Relaxed surfaces of Zr3Hf2N4 (C2/m)

Miller indices refer to the conventional cell with roughly a = 10.7 Å, b = 3.2 Å, c = 7.9 Å, beta = 119.5°. A slab's termination, or an adsorbate's site, needn't be the most stable one. Unless it was free, the lattice is the bulk crystal's, which may come from another functional.

A (31-2) slab (8 Hf, 16 N and 12 Zr atoms), relaxed in RPBE:
36
Lattice="7.2929 0 0 -0.0091 7.2736 0 0 0 22.016" pbc="T T F"
N 5.12 6.596 7.418
N 2.216 0.779 7.514
N 3.63 3.582 7.503
N 0.739 5.043 7.5
Zr 5.785 4.442 7.573
Hf 4.312 1.406 7.661
Hf 1.54 2.96 7.678
Zr 2.96 5.795 7.678
Zr 0.041 7.139 7.652
N 4.365 1.447 9.795
N 1.523 2.929 9.797
Zr 5.131 6.527 9.803
N 0.05 7.253 9.842
Zr 2.21 0.707 9.902
Zr 6.563 2.123 9.926
Hf 3.677 3.637 9.906
Hf 0.735 5.093 9.896
N 2.871 5.766 9.862
Zr 4.414 1.482 12.09
Zr 1.474 2.898 12.114
Hf 2.94 5.785 12.12
Hf -0.002 7.241 12.11
N 2.161 0.675 12.219
N 6.612 2.157 12.221
N 3.625 3.625 12.174
Zr 5.836 4.351 12.213
N 0.804 5.112 12.154
Hf 2.144 0.644 14.338
Zr 0.714 5.083 14.338
Hf 6.665 2.199 14.355
Zr 3.634 3.739 14.364
Zr 5.183 6.436 14.443
N 0.054 0.022 14.513
N 1.468 2.825 14.502
N 2.935 5.835 14.516
N 5.848 4.282 14.598

A (31-2) slab with H added as an adsorbate (1 H, 8 Hf, 16 N and 12 Zr atoms), relaxed in RPBE with the first 18 atoms held:
37
Lattice="-0.0091 7.2736 0 -7.2929 0 0 0 0 22.016" pbc="T T F"
N -6.553 5.043 6.25
N -2.173 6.596 6.168
N -5.076 0.779 6.264
N -3.663 3.582 6.253
Zr -1.508 4.442 6.323
Hf -2.981 1.406 6.411
Hf -5.752 2.96 6.428
Zr -4.332 5.795 6.428
Zr -7.252 7.139 6.402
N -2.928 1.447 8.545
N -5.77 2.929 8.547
Hf -6.557 5.093 8.646
N -4.422 5.766 8.612
Zr -2.161 6.527 8.553
N -7.243 7.253 8.592
Zr -5.083 0.707 8.652
Zr -0.73 2.123 8.676
Hf -3.616 3.637 8.656
Zr -2.875 1.473 10.837
Zr -5.815 2.899 10.863
N -3.661 3.625 10.922
N -6.487 5.114 10.906
Hf -4.349 5.786 10.869
Hf -7.295 7.238 10.854
N -5.132 0.678 10.969
N -0.681 2.16 10.969
Zr -1.453 4.352 10.96
H -2.911 1.442 13.037
Hf -5.153 0.64 13.082
Hf -0.609 2.203 13.099
Zr -3.654 3.741 13.11
Zr -6.578 5.085 13.089
Zr -2.113 6.443 13.183
N -7.229 0.015 13.269
N -5.819 2.825 13.255
N -1.431 4.278 13.342
N -4.368 5.828 13.269

A (31-2) slab with H added as an adsorbate (1 H, 8 Hf, 16 N and 12 Zr atoms), relaxed in RPBE with the first 18 atoms held:
37
Lattice="-0.0091 7.2736 0 -7.2929 0 0 0 0 22.016" pbc="T T F"
N -6.553 5.043 6.25
N -2.173 6.596 6.168
N -5.076 0.779 6.264
N -3.663 3.582 6.253
Zr -1.508 4.442 6.323
Hf -2.981 1.406 6.411
Hf -5.752 2.96 6.428
Zr -4.332 5.795 6.428
Zr -7.252 7.139 6.402
N -2.928 1.447 8.545
N -5.77 2.929 8.547
Hf -6.557 5.093 8.646
N -4.422 5.766 8.612
Zr -2.161 6.527 8.553
N -7.243 7.253 8.592
Zr -5.083 0.707 8.652
Zr -0.73 2.123 8.676
Hf -3.616 3.637 8.656
Zr -2.867 1.496 10.841
Zr -5.82 2.899 10.871
N -3.658 3.631 10.929
N -6.48 5.119 10.909
Hf -4.339 5.786 10.868
Hf -0.019 7.235 10.863
N -5.136 0.665 10.956
N -0.675 2.147 10.992
Zr -1.44 4.335 10.977
Hf -5.139 0.645 13.054
Zr -3.641 3.776 13.107
Zr -6.569 5.056 13.086
Hf -0.653 2.135 13.167
N -7.168 7.252 13.198
N -5.817 2.817 13.275
N -4.341 5.851 13.26
Zr -2.063 6.508 13.311
N -1.449 4.292 13.367
H -1.871 1.049 14.447
